Relaxed structures from a DFT study of gaseous Ni(CO)(PF3); name: carbonyl(trifluorophosphine)nickel

They can include metastable forms and fragments. An ion may have rearranged or come apart. Learned potentials proposed many of the starting structures.

The neutral form of Ni(CO)(PF3) (1 C, 3 F, 1 Ni, 1 O and 1 P atoms, singlet), relaxed in ωB97X-D3(BJ):
7
pbc="F F F"
Ni 0.153 0.825 -0.775
C -0.96 2.179 -0.518
O -1.724 2.974 -0.243
F 1.722 -1.974 -0.304
P 0.562 -0.993 0.099
F -0.6 -2.044 0.103
F 0.847 -0.967 1.638

The cation of Ni(CO)(PF3) (1 C, 3 F, 1 Ni, 1 O and 1 P atoms, charge +1, doublet), relaxed in ωB97X-D3(BJ):
7
pbc="F F F"
Ni -0.375 0.765 -0.147
C -1.221 2.485 -0.454
O -1.707 3.474 -0.627
F 1.831 -1.557 -0.646
P 0.609 -1.239 0.223
F -0.281 -2.468 0.008
F 1.144 -1.46 1.642

The anion of Ni(CO)(PF3) (1 C, 3 F, 1 Ni, 1 O and 1 P atoms, charge -1, doublet), relaxed in ωB97X-D3(BJ):
7
pbc="F F F"
Ni -0.479 0.744 0.128
C -1.167 2.278 -0.43
O -1.613 3.286 -0.813
F 1.398 -1.644 -0.939
P 0.496 -1.009 0.252
F -0.289 -2.392 0.467
F 1.655 -1.261 1.334
